Relaxed structures from a DFT study of Tc on Ga's site in GaP (F-43m)

They can include metastable forms and reference structures, such as a clean host or a free molecule. Learned potentials proposed many of the starting structures, and made any amorphous part.

A periodic cell (Ga107P108Tc, charge +1, net moment 1 μB), relaxed in HSE06:
216
Lattice="0 0 16.3558 0 16.3559 0 -16.3559 0 0" pbc="T T T"
Ga -10.894 0 0
Ga -5.463 0 0
Ga -8.178 2.728 0
Ga -2.733 2.733 0.023
Ga -5.45 5.451 0.003
Ga 0 5.46 0
Ga -13.628 8.178 0
Ga -8.177 8.177 -0.001
Ga -2.727 8.178 0
Ga -10.905 10.904 0.004
Ga 0 10.896 0
Ga -13.621 13.62 0.022
Ga -8.178 13.628 0
Tc -16.35 16.35 0.006
P -15.033 1.342 1.323
P -1.326 15.018 1.325
P -9.539 1.364 1.363
P -4.099 1.365 1.362
P -12.273 4.086 1.365
P -6.816 4.09 1.362
P -1.365 4.099 1.364
P -14.993 6.817 1.363
P -9.543 6.813 1.363
P -4.09 6.817 1.363
P -12.266 9.539 1.363
P -6.813 9.543 1.363
P -1.363 9.539 1.363
P -14.991 12.258 1.365
P -9.54 12.266 1.363
P -4.083 12.27 1.365
P -12.258 14.991 1.362
P -6.817 14.992 1.363
Ga -8.178 0 2.727
Ga -2.734 0.034 2.734
Ga -10.903 2.726 2.722
Ga -5.46 2.732 2.732
Ga -0.024 2.737 2.735
Ga -13.631 5.457 2.725
Ga -8.179 5.453 2.727
Ga -2.733 5.459 2.732
Ga -10.902 8.178 2.727
Ga -5.454 8.178 2.727
Ga 0 8.178 2.727
Ga -13.624 10.897 2.732
Ga -8.177 10.903 2.727
Ga -2.725 10.899 2.725
Ga -16.334 13.62 2.735
Ga -10.897 13.624 2.732
Ga -5.454 13.63 2.722
Ga -13.623 16.325 2.733
P -12.279 1.366 4.077
P -6.816 1.362 4.089
P -1.362 1.364 4.099
P -14.991 4.086 4.083
P -9.543 4.087 4.088
P -4.091 4.09 4.09
P -12.267 6.814 4.089
P -6.816 6.815 4.089
P -1.363 6.817 4.09
P -14.992 9.54 4.09
P -9.54 9.541 4.089
P -4.089 9.542 4.089
P -12.265 12.266 4.091
P -6.813 12.269 4.088
P -1.364 12.27 4.083
P -14.994 14.991 4.098
P -9.54 14.993 4.089
P -4.078 14.989 4.078
Ga -5.447 0.004 5.448
Ga -10.909 16.353 5.447
Ga 0 0 5.462
Ga -13.634 2.726 5.453
Ga -8.179 2.726 5.453
Ga -2.733 2.732 5.459
Ga -10.904 5.452 5.452
Ga -5.454 5.454 5.455
Ga -0.004 5.452 5.451
Ga -13.629 8.177 5.454
Ga -8.178 8.178 5.453
Ga -2.727 8.179 5.454
Ga -16.352 10.904 5.451
Ga -10.902 10.902 5.454
Ga -5.452 10.904 5.452
Ga -13.624 13.624 5.459
Ga -8.177 13.63 5.453
Ga -2.722 13.629 5.453
P -14.993 1.364 6.817
P -9.545 1.361 6.811
P -4.089 1.362 6.816
P -12.268 4.087 6.813
P -6.816 4.088 6.816
P -1.363 4.09 6.815
P -14.993 6.813 6.813
P -9.541 6.815 6.815
P -4.089 6.815 6.816
P -12.267 9.541 6.816
P -6.815 9.541 6.815
P -1.362 9.543 6.814
P -14.993 12.266 6.815
P -9.54 12.268 6.816
P -4.088 12.269 6.813
P -12.267 14.993 6.816
P -6.811 14.994 6.811
P -1.363 14.992 6.817
Ga -13.629 0 8.178
Ga -8.178 0 8.178
Ga -2.727 0 8.178
Ga -10.903 2.726 8.177
Ga -5.453 2.726 8.179
Ga 0 2.728 8.178
Ga -13.629 5.453 8.177
Ga -8.178 5.453 8.178
Ga -2.727 5.453 8.179
Ga -10.903 8.178 8.178
Ga -5.453 8.178 8.178
Ga -0.001 8.177 8.179
Ga -13.629 10.903 8.179
Ga -8.178 10.903 8.178
Ga -2.727 10.903 8.177
Ga -10.903 13.63 8.179
Ga -5.453 13.63 8.177
Ga 0 13.628 8.178
P -12.267 1.362 9.54
P -6.811 1.361 9.545
P -1.363 1.364 9.539
P -14.993 4.09 9.54
P -9.54 4.088 9.54
P -4.088 4.087 9.543
P -12.267 6.815 9.54
P -6.815 6.815 9.541
P -1.362 6.812 9.543
P -14.993 9.543 9.543
P -9.541 9.541 9.541
P -4.089 9.541 9.54
P -12.268 12.269 9.543
P -6.816 12.268 9.54
P -1.363 12.267 9.54
P -14.993 14.992 9.539
P -9.545 14.994 9.545
P -4.089 14.994 9.54
Ga -10.908 0.004 10.908
Ga 0 0 10.893
Ga -13.624 2.732 10.896
Ga -8.177 2.726 10.903
Ga -2.722 2.726 10.903
Ga -16.352 5.451 10.906
Ga -10.901 5.454 10.902
Ga -5.452 5.452 10.904
Ga -13.629 8.178 10.902
Ga -8.178 8.178 10.903
Ga -2.727 8.177 10.902
Ga -10.904 10.904 10.903
Ga -5.454 10.902 10.902
Ga -0.004 10.904 10.906
Ga -13.634 13.63 10.902
Ga -8.179 13.63 10.903
Ga -2.733 13.625 10.897
Ga -5.447 16.353 10.909
P -14.994 1.365 12.257
P -9.54 1.362 12.266
P -4.076 1.366 12.28
P -12.266 4.09 12.265
P -6.813 4.087 12.268
P -1.364 4.084 12.275
P -14.993 6.817 12.266
P -9.54 6.815 12.267
P -4.089 6.814 12.267
P -12.267 9.542 12.267
P -6.816 9.541 12.267
P -1.363 9.539 12.266
P -14.991 12.27 12.273
P -9.543 12.269 12.268
P -4.091 12.266 12.265
P -12.278 14.989 12.278
P -6.816 14.994 12.267
P -1.362 14.992 12.257
Ga -13.622 0.034 13.621
Ga -8.178 0 13.629
Ga -16.333 2.733 13.623
Ga -10.897 2.732 13.623
Ga -5.453 2.726 13.634
Ga -13.623 5.459 13.623
Ga -8.177 5.453 13.629
Ga -2.725 5.456 13.631
Ga -10.902 8.179 13.629
Ga -5.454 8.177 13.629
Ga 0 8.178 13.629
Ga -13.631 10.899 13.631
Ga -8.179 10.903 13.629
Ga -2.733 10.897 13.623
Ga -10.902 13.629 13.634
Ga -5.459 13.625 13.623
Ga -0.024 13.621 13.621
Ga -2.732 16.324 13.624
P -1.316 1.332 15.039
P -12.257 1.364 14.994
P -6.817 1.364 14.992
P -14.991 4.099 14.991
P -9.54 4.09 14.993
P -4.081 4.084 14.992
P -12.266 6.817 14.992
P -6.813 6.812 14.994
P -1.363 6.817 14.993
P -14.993 9.539 14.993
P -9.542 9.543 14.994
P -4.09 9.539 14.992
P -12.273 12.27 14.992
P -6.815 12.267 14.993
P -1.365 12.258 14.991
P -15.031 15.019 15.03
P -9.539 14.992 14.993
P -4.098 14.992 14.994
Ga -13.621 2.737 16.331
Ga -2.735 13.621 16.332
Ga -10.905 5.452 16.352
Ga -5.45 10.904 16.352

A periodic cell (Ga107P108Tc, charge -1, net moment 1 μB), relaxed in HSE06:
216
Lattice="0 0 16.3558 0 16.3559 0 -16.3559 0 0" pbc="T T T"
Ga -5.441 0.002 -0.002
Ga -13.662 2.688 0.02
Ga -8.178 2.724 0.001
Ga -10.912 5.442 0.002
Ga -0.002 5.441 -0.002
Ga -13.631 8.176 0.001
Ga -8.18 8.18 0.001
Ga -2.724 8.178 0.001
Ga -16.353 10.913 0.003
Ga -10.902 10.902 0
Ga -5.442 10.912 0.002
Ga -8.176 13.631 0.001
Ga -2.687 13.662 0.02
Ga -10.913 16.353 0.003
P -15.036 1.262 1.319
P -1.262 15.037 1.319
P -9.542 1.361 1.363
P -4.079 1.362 1.36
P -12.278 4.075 1.36
P -6.813 4.088 1.363
P -1.362 4.079 1.36
P -14.994 6.811 1.362
P -9.543 6.811 1.362
P -4.088 6.813 1.363
P -12.265 9.538 1.364
P -6.81 9.543 1.362
P -1.361 9.542 1.363
P -14.987 12.266 1.369
P -9.538 12.265 1.364
P -4.075 12.278 1.36
P -12.266 14.987 1.369
P -6.811 14.994 1.362
Ga -13.636 0.007 2.72
Ga -8.176 -0.001 2.725
Ga -16.336 2.687 2.694
Ga -10.908 2.722 2.727
Ga -5.443 2.718 2.719
Ga -13.631 5.443 2.724
Ga -8.177 5.449 2.725
Ga -2.718 5.443 2.719
Ga -10.904 8.175 2.726
Ga -5.449 8.177 2.725
Ga 0.001 8.176 2.725
Ga -13.632 10.904 2.724
Ga -8.174 10.904 2.726
Ga -2.722 10.908 2.727
Ga -10.904 13.632 2.724
Ga -5.443 13.631 2.724
Ga -0.007 13.636 2.719
Ga -2.687 16.336 2.694
P -12.261 1.36 4.095
P -6.812 1.362 4.087
P -1.361 1.361 4.084
P -14.996 4.075 4.078
P -9.541 4.087 4.088
P -4.086 4.087 4.087
P -12.268 6.811 4.088
P -6.815 6.815 4.087
P -1.362 6.812 4.087
P -14.991 9.538 4.091
P -9.54 9.54 4.089
P -4.087 9.541 4.088
P -12.266 12.266 4.09
P -6.811 12.268 4.088
P -1.36 12.261 4.095
P -14.987 14.987 4.089
P -9.538 14.991 4.091
P -4.075 14.996 4.078
Ga -13.628 2.722 5.448
Ga -8.177 2.723 5.45
Ga -2.719 2.719 5.444
Ga -16.353 5.442 5.444
Ga -5.45 5.45 5.447
Ga -2.723 8.177 5.45
Ga -2.722 13.629 5.448
Ga -16.353 16.353 5.442
Ga -5.442 16.353 5.444
Ga -10.902 0 5.454
Ga -10.904 5.449 5.451
Ga -13.63 8.175 5.452
Ga -8.177 8.177 5.451
Ga -10.904 10.904 5.451
Ga -5.449 10.904 5.451
Ga 0 10.902 5.453
Ga -13.632 13.632 5.452
Ga -8.174 13.63 5.452
P -14.993 1.361 6.814
P -9.54 1.362 6.816
P -4.087 1.363 6.813
P -12.268 4.087 6.815
P -6.816 4.09 6.812
P -1.363 4.087 6.813
P -14.994 6.811 6.813
P -9.542 6.815 6.814
P -4.089 6.816 6.812
P -12.267 9.54 6.816
P -6.815 9.542 6.814
P -1.362 9.54 6.816
P -14.991 12.265 6.818
P -9.54 12.267 6.816
P -4.087 12.268 6.815
P -12.265 14.991 6.818
P -6.81 14.994 6.813
P -1.361 14.993 6.814
Ga -13.631 -0.001 8.179
Ga -8.18 -0.001 8.175
Ga -2.724 -0.001 8.178
Ga -10.906 2.723 8.179
Ga -5.452 2.725 8.173
Ga 0.001 2.724 8.178
Ga -13.631 5.449 8.178
Ga -8.179 5.451 8.177
Ga -2.725 5.452 8.173
Ga -10.905 8.177 8.179
Ga -5.451 8.179 8.177
Ga 0.001 8.18 8.175
Ga -13.63 10.904 8.181
Ga -8.177 10.905 8.179
Ga -2.723 10.906 8.179
Ga -10.904 13.63 8.181
Ga -5.449 13.631 8.178
Ga 0.001 13.631 8.179
P -12.269 1.362 9.544
P -6.822 1.365 9.533
P -1.363 1.363 9.542
P -14.993 4.088 9.543
P -9.544 4.09 9.54
P -4.092 4.092 9.535
P -12.269 6.815 9.541
P -6.816 6.816 9.539
P -1.365 6.822 9.533
P -14.994 9.543 9.545
P -9.542 9.542 9.541
P -4.089 9.544 9.54
P -12.268 12.268 9.545
P -6.815 12.269 9.541
P -1.362 12.269 9.544
P -14.994 14.994 9.545
P -9.543 14.994 9.545
P -4.088 14.993 9.543
Ga -5.462 0.003 10.894
Ga -0.002 0.002 10.915
Ga -13.637 2.718 10.913
Ga -8.182 2.725 10.903
Ga -2.729 2.729 10.901
Ga -10.909 5.45 10.906
Ga -5.453 5.453 10.903
Ga -0.003 5.462 10.894
Ga -13.631 8.177 10.907
Ga -8.179 8.179 10.905
Ga -2.725 8.182 10.903
Ga -16.353 10.912 10.914
Ga -10.904 10.904 10.907
Ga -5.45 10.909 10.906
Ga -13.631 13.631 10.912
Ga -8.177 13.631 10.907
Ga -2.718 13.637 10.913
Ga -10.912 16.353 10.913
P -4.108 1.368 12.248
P -1.368 4.108 12.248
P -14.996 1.362 12.277
P -9.543 1.363 12.269
P -12.269 4.086 12.269
P -6.821 4.092 12.264
P -14.993 6.813 12.268
P -9.544 6.816 12.266
P -4.092 6.821 12.264
P -12.268 9.541 12.268
P -6.816 9.544 12.266
P -1.363 9.543 12.269
P -14.996 12.278 12.281
P -9.541 12.268 12.268
P -4.086 12.269 12.269
P -12.278 14.996 12.281
P -6.813 14.993 12.268
P -1.362 14.996 12.277
Ga -8.178 -0.001 13.632
Ga -2.739 0.017 13.617
Ga -10.912 2.719 13.637
Ga -5.455 2.729 13.626
Ga -0.018 2.739 13.617
Ga -13.637 5.443 13.637
Ga -8.182 5.453 13.631
Ga -2.729 5.455 13.626
Ga -10.906 8.177 13.633
Ga -5.452 8.182 13.631
Ga 0.001 8.178 13.632
Ga -13.628 10.908 13.633
Ga -8.177 10.906 13.633
Ga -2.719 10.912 13.637
Ga -10.908 13.628 13.633
Ga -5.443 13.637 13.637
Ga -16.336 13.662 13.669
Ga -13.662 16.336 13.669
P -12.272 1.361 14.995
P -6.814 1.363 14.993
P -1.407 1.406 14.951
P -14.996 4.079 14.994
P -9.543 4.087 14.993
P -4.109 4.109 14.987
P -12.269 6.812 14.993
P -6.822 6.823 14.991
P -1.363 6.814 14.993
P -14.993 9.542 14.995
P -9.54 9.54 14.993
P -4.087 9.543 14.993
P -12.26 12.26 14.996
P -6.812 12.269 14.993
P -1.361 12.272 14.995
P -9.542 14.993 14.995
P -4.079 14.996 14.994
P -15.035 15.035 15.094
Tc -0.059 0.06 16.295
Ga -2.74 2.739 16.339
Ga -13.635 13.635 16.349
Ga -5.462 5.462 16.353

A periodic cell (Ga107P108Tc), relaxed in HSE06:
216
Lattice="0 0 16.3558 0 16.3559 0 -16.3559 0 0" pbc="T T T"
Ga -10.905 0 0
Ga -5.451 0 0
Ga -8.178 2.726 0
Ga -2.72 2.72 0.004
Ga -10.907 5.449 -0.001
Ga -5.449 5.449 0.001
Ga 0 5.451 0
Ga -13.63 8.178 0
Ga -8.178 8.178 0
Ga -2.726 8.178 0
Ga -10.907 10.907 0.001
Ga -5.449 10.907 -0.002
Ga 0 10.905 0
Ga -13.636 13.636 0.004
Ga -8.178 13.63 0
Tc -16.353 16.353 0.003
P -15.03 1.326 1.326
P -1.325 15.03 1.326
P -9.541 1.363 1.362
P -4.091 1.364 1.364
P -12.272 4.085 1.362
P -6.815 4.089 1.363
P -1.364 4.091 1.364
P -14.993 6.815 1.362
P -9.542 6.814 1.362
P -4.089 6.815 1.363
P -12.267 9.541 1.363
P -6.813 9.543 1.362
P -1.363 9.541 1.362
P -14.993 12.266 1.363
P -9.541 12.267 1.363
P -4.084 12.272 1.363
P -12.266 14.993 1.363
P -6.815 14.993 1.363
Ga -8.178 0 2.726
Ga -2.721 0.006 2.72
Ga -10.905 2.725 2.724
Ga -5.452 2.727 2.726
Ga -0.006 2.72 2.72
Ga -13.631 5.452 2.724
Ga -8.178 5.452 2.725
Ga -2.726 5.452 2.726
Ga -10.904 8.178 2.725
Ga -5.452 8.178 2.725
Ga 0 8.178 2.726
Ga -13.63 10.904 2.726
Ga -8.178 10.904 2.725
Ga -2.725 10.905 2.725
Ga -16.352 13.635 2.721
Ga -10.904 13.63 2.726
Ga -5.452 13.631 2.725
Ga -13.635 16.352 2.721
P -12.272 1.363 4.084
P -6.815 1.363 4.089
P -1.364 1.364 4.091
P -14.993 4.084 4.083
P -9.542 4.088 4.088
P -4.089 4.089 4.089
P -12.268 6.815 4.088
P -6.815 6.815 4.089
P -1.363 6.815 4.089
P -14.993 9.541 4.088
P -9.541 9.541 4.089
P -4.088 9.542 4.088
P -12.267 12.267 4.089
P -6.815 12.268 4.088
P -1.363 12.272 4.084
P -14.993 14.992 4.09
P -9.541 14.993 4.088
P -4.084 14.993 4.084
Ga -10.907 -0.001 5.449
Ga -5.449 0.002 5.449
Ga -0.001 5.449 5.449
Ga 0.001 10.907 5.449
Ga 0 0 5.451
Ga -13.631 2.725 5.451
Ga -8.179 2.726 5.452
Ga -2.726 2.727 5.452
Ga -10.904 5.452 5.451
Ga -5.452 5.452 5.452
Ga -13.631 8.178 5.451
Ga -8.178 8.178 5.452
Ga -2.726 8.178 5.452
Ga -10.904 10.904 5.452
Ga -5.452 10.904 5.452
Ga -13.63 13.63 5.452
Ga -8.178 13.631 5.452
Ga -2.725 13.631 5.451
P -14.994 1.363 6.815
P -9.543 1.362 6.813
P -4.089 1.363 6.815
P -12.268 4.088 6.814
P -6.815 4.089 6.815
P -1.363 4.089 6.815
P -14.993 6.814 6.813
P -9.541 6.815 6.815
P -4.089 6.815 6.815
P -12.267 9.541 6.815
P -6.815 9.541 6.815
P -1.362 9.542 6.813
P -14.993 12.267 6.815
P -9.541 12.268 6.815
P -4.089 12.268 6.814
P -12.267 14.993 6.815
P -6.813 14.994 6.813
P -1.363 14.993 6.815
Ga -13.63 0 8.178
Ga -8.178 0.001 8.178
Ga -2.726 0 8.178
Ga -10.904 2.726 8.177
Ga -5.452 2.725 8.179
Ga 0 2.726 8.178
Ga -13.63 5.452 8.178
Ga -8.178 5.452 8.178
Ga -2.725 5.452 8.179
Ga -10.904 8.178 8.178
Ga -5.452 8.178 8.178
Ga 0 8.178 8.178
Ga -13.63 10.904 8.178
Ga -8.178 10.904 8.178
Ga -2.725 10.904 8.177
Ga -10.904 13.631 8.178
Ga -5.452 13.631 8.178
Ga 0 13.63 8.178
P -12.267 1.363 9.541
P -6.813 1.362 9.543
P -1.363 1.363 9.541
P -14.993 4.089 9.541
P -9.541 4.089 9.541
P -4.088 4.088 9.542
P -12.267 6.815 9.541
P -6.815 6.815 9.541
P -1.362 6.813 9.543
P -14.994 9.543 9.542
P -9.541 9.541 9.541
P -4.089 9.541 9.541
P -12.268 12.268 9.541
P -6.815 12.267 9.541
P -1.363 12.267 9.541
P -14.993 14.994 9.541
P -9.543 14.994 9.542
P -4.089 14.993 9.541
Ga -10.907 0.002 10.907
Ga -5.448 0 10.907
Ga 0 0 10.905
Ga -13.63 2.727 10.903
Ga -8.177 2.726 10.904
Ga -2.724 2.725 10.905
Ga 0.001 5.449 10.907
Ga -10.904 5.452 10.904
Ga -5.451 5.452 10.904
Ga -13.63 8.178 10.904
Ga -8.178 8.178 10.904
Ga -2.725 8.178 10.904
Ga -10.904 10.905 10.904
Ga -5.452 10.904 10.904
Ga -0.001 10.907 10.907
Ga -13.631 13.631 10.904
Ga -8.178 13.631 10.904
Ga -2.726 13.63 10.904
P -14.992 1.364 12.265
P -9.541 1.363 12.267
P -4.083 1.363 12.273
P -12.267 4.089 12.267
P -6.814 4.088 12.268
P -1.362 4.083 12.273
P -14.993 6.815 12.267
P -9.541 6.815 12.267
P -4.088 6.814 12.268
P -12.268 9.542 12.267
P -6.815 9.541 12.267
P -1.363 9.541 12.267
P -14.993 12.272 12.271
P -9.542 12.268 12.267
P -4.089 12.267 12.267
P -12.272 14.994 12.272
P -6.815 14.993 12.267
P -1.364 14.993 12.265
Ga -13.635 0.006 13.635
Ga -8.178 0 13.63
Ga -16.351 2.719 13.637
Ga -10.903 2.727 13.629
Ga -5.45 2.725 13.631
Ga -13.63 5.452 13.629
Ga -8.177 5.452 13.63
Ga -2.725 5.451 13.631
Ga -10.904 8.179 13.63
Ga -5.452 8.178 13.63
Ga 0 8.178 13.63
Ga -13.631 10.905 13.631
Ga -8.179 10.904 13.63
Ga -2.726 10.904 13.629
Ga -10.905 13.631 13.631
Ga -5.452 13.63 13.63
Ga -0.006 13.635 13.635
Ga -2.719 16.351 13.637
P -1.323 1.323 15.033
P -12.265 1.364 14.992
P -6.815 1.363 14.993
P -14.992 4.091 14.992
P -9.541 4.089 14.992
P -4.083 4.084 14.993
P -12.267 6.815 14.992
P -6.813 6.813 14.994
P -1.363 6.815 14.993
P -14.993 9.541 14.993
P -9.543 9.543 14.994
P -4.089 9.541 14.993
P -12.272 12.272 14.993
P -6.815 12.267 14.993
P -1.364 12.265 14.992
P -15.031 15.031 15.029
P -9.541 14.993 14.993
P -4.091 14.993 14.992
Ga -13.636 2.721 16.35
Ga -2.72 13.636 16.35

A periodic cell (Ga107P108Tc), relaxed in HSE06:
216
Lattice="0 0 16.3558 0 16.3559 0 -16.3559 0 0" pbc="T T T"
Ga -10.905 0 0
Ga -5.452 0.001 0
Ga -8.178 2.726 -0.001
Ga -2.72 2.72 0.004
Ga -5.449 5.449 0
Ga 0 5.452 0
Ga -13.63 8.178 -0.001
Ga -8.178 8.178 -0.001
Ga -2.726 8.179 -0.001
Ga -10.907 10.907 0.001
Ga 0 10.905 0
Ga -13.635 13.635 0.004
Ga -8.178 13.631 -0.001
Tc -16.353 16.354 0.002
P -15.031 1.326 1.325
P -1.326 15.031 1.325
P -9.541 1.363 1.362
P -4.091 1.365 1.363
P -12.273 4.084 1.362
P -6.816 4.089 1.362
P -1.364 4.091 1.363
P -14.994 6.816 1.362
P -9.543 6.814 1.362
P -4.089 6.816 1.362
P -12.268 9.541 1.363
P -6.814 9.543 1.362
P -1.363 9.541 1.362
P -14.993 12.266 1.363
P -9.541 12.268 1.363
P -4.084 12.273 1.362
P -12.266 14.993 1.363
P -6.816 14.994 1.362
Ga -8.178 0.001 2.725
Ga -2.721 0.006 2.72
Ga -10.905 2.725 2.724
Ga -5.453 2.727 2.726
Ga -0.006 2.721 2.72
Ga -13.632 5.452 2.724
Ga -8.179 5.452 2.725
Ga -2.727 5.453 2.726
Ga -10.905 8.178 2.725
Ga -5.452 8.179 2.725
Ga 0 8.178 2.725
Ga -13.63 10.904 2.726
Ga -8.178 10.905 2.725
Ga -2.725 10.906 2.724
Ga -16.352 13.635 2.721
Ga -10.904 13.63 2.726
Ga -5.452 13.632 2.724
Ga -13.635 16.352 2.72
P -12.272 1.363 4.084
P -6.816 1.364 4.088
P -1.364 1.364 4.09
P -14.994 4.084 4.083
P -9.542 4.089 4.088
P -4.09 4.09 4.088
P -12.268 6.815 4.088
P -6.815 6.816 4.088
P -1.364 6.816 4.088
P -14.993 9.541 4.088
P -9.541 9.541 4.088
P -4.089 9.543 4.088
P -12.267 12.267 4.088
P -6.814 12.268 4.088
P -1.363 12.272 4.084
P -14.993 14.993 4.09
P -9.541 14.993 4.088
P -4.084 14.994 4.083
Ga -10.907 -0.001 5.449
Ga -5.449 0.002 5.449
Ga -0.002 5.45 5.449
Ga 0.001 10.907 5.449
Ga 0 0 5.451
Ga -13.632 2.725 5.45
Ga -8.179 2.726 5.452
Ga -2.727 2.727 5.452
Ga -10.905 5.452 5.451
Ga -5.452 5.452 5.451
Ga -13.631 8.178 5.451
Ga -8.178 8.178 5.451
Ga -2.726 8.179 5.451
Ga -10.905 10.905 5.451
Ga -5.452 10.905 5.451
Ga -13.63 13.63 5.452
Ga -8.178 13.631 5.451
Ga -2.725 13.632 5.45
P -14.994 1.363 6.814
P -9.543 1.363 6.813
P -4.089 1.364 6.815
P -12.268 4.089 6.813
P -6.816 4.089 6.815
P -1.364 4.089 6.814
P -14.994 6.814 6.813
P -9.542 6.815 6.814
P -4.089 6.816 6.815
P -12.268 9.541 6.814
P -6.815 9.542 6.814
P -1.362 9.543 6.813
P -14.993 12.268 6.814
P -9.541 12.268 6.814
P -4.089 12.268 6.813
P -12.268 14.993 6.814
P -6.814 14.994 6.813
P -1.363 14.994 6.814
Ga -13.63 0.001 8.177
Ga -8.178 0.001 8.178
Ga -2.726 0.001 8.177
Ga -10.904 2.726 8.177
Ga -5.452 2.726 8.178
Ga -0.001 2.726 8.177
Ga -13.631 5.452 8.177
Ga -8.178 5.452 8.177
Ga -2.726 5.452 8.178
Ga -10.905 8.178 8.177
Ga -5.452 8.178 8.177
Ga -0.001 8.178 8.178
Ga -13.631 10.905 8.178
Ga -8.178 10.905 8.177
Ga -2.726 10.904 8.177
Ga -10.905 13.631 8.178
Ga -5.452 13.631 8.177
Ga 0 13.631 8.177
P -12.267 1.364 9.54
P -6.814 1.363 9.542
P -1.363 1.363 9.54
P -14.993 4.089 9.54
P -9.541 4.089 9.54
P -4.088 4.089 9.542
P -12.268 6.816 9.54
P -6.815 6.815 9.541
P -1.362 6.814 9.542
P -14.994 9.543 9.542
P -9.542 9.542 9.541
P -4.089 9.541 9.54
P -12.268 12.268 9.541
P -6.815 12.268 9.54
P -1.364 12.268 9.54
P -14.994 14.994 9.54
P -9.543 14.994 9.542
P -4.089 14.994 9.54
Ga -10.907 0.002 10.906
Ga -5.449 0 10.907
Ga 0 0.001 10.904
Ga -13.63 2.727 10.903
Ga -8.178 2.726 10.903
Ga -2.725 2.725 10.905
Ga 0 5.449 10.907
Ga -10.904 5.452 10.904
Ga -5.452 5.452 10.904
Ga -13.631 8.179 10.904
Ga -8.178 8.178 10.903
Ga -2.726 8.178 10.903
Ga -10.905 10.905 10.904
Ga -5.452 10.904 10.904
Ga -0.002 10.907 10.906
Ga -13.632 13.632 10.904
Ga -8.179 13.631 10.904
Ga -2.727 13.63 10.903
P -14.993 1.365 12.264
P -9.541 1.364 12.266
P -4.084 1.363 12.272
P -12.267 4.09 12.266
P -6.814 4.089 12.267
P -1.363 4.084 12.272
P -14.993 6.816 12.266
P -9.541 6.816 12.267
P -4.088 6.814 12.267
P -12.268 9.543 12.267
P -6.816 9.541 12.267
P -1.364 9.541 12.266
P -14.994 12.273 12.271
P -9.542 12.268 12.267
P -4.09 12.268 12.266
P -12.273 14.994 12.271
P -6.816 14.994 12.266
P -1.364 14.993 12.264
Ga -13.636 0.006 13.635
Ga -8.178 0.001 13.629
Ga -16.352 2.72 13.636
Ga -10.904 2.727 13.629
Ga -5.451 2.725 13.631
Ga -13.63 5.453 13.629
Ga -8.178 5.452 13.63
Ga -2.725 5.451 13.631
Ga -10.904 8.179 13.63
Ga -5.452 8.178 13.63
Ga -0.001 8.179 13.63
Ga -13.632 10.906 13.631
Ga -8.179 10.904 13.63
Ga -2.727 10.904 13.629
Ga -10.905 13.632 13.631
Ga -5.453 13.63 13.629
Ga -0.006 13.636 13.635
Ga -2.72 16.352 13.636
P -1.324 1.324 15.032
P -12.265 1.364 14.992
P -6.815 1.363 14.993
P -14.993 4.092 14.991
P -9.541 4.089 14.992
P -4.084 4.084 14.993
P -12.267 6.816 14.992
P -6.814 6.814 14.993
P -1.363 6.816 14.993
P -14.994 9.541 14.993
P -9.543 9.543 14.993
P -4.089 9.541 14.992
P -12.272 12.272 14.993
P -6.816 12.268 14.992
P -1.364 12.265 14.992
P -15.031 15.031 15.03
P -9.541 14.994 14.993
P -4.091 14.993 14.991
Ga -13.636 2.721 16.35
Ga -2.721 13.636 16.35
Ga -10.907 5.45 16.354
Ga -5.449 10.907 16.354
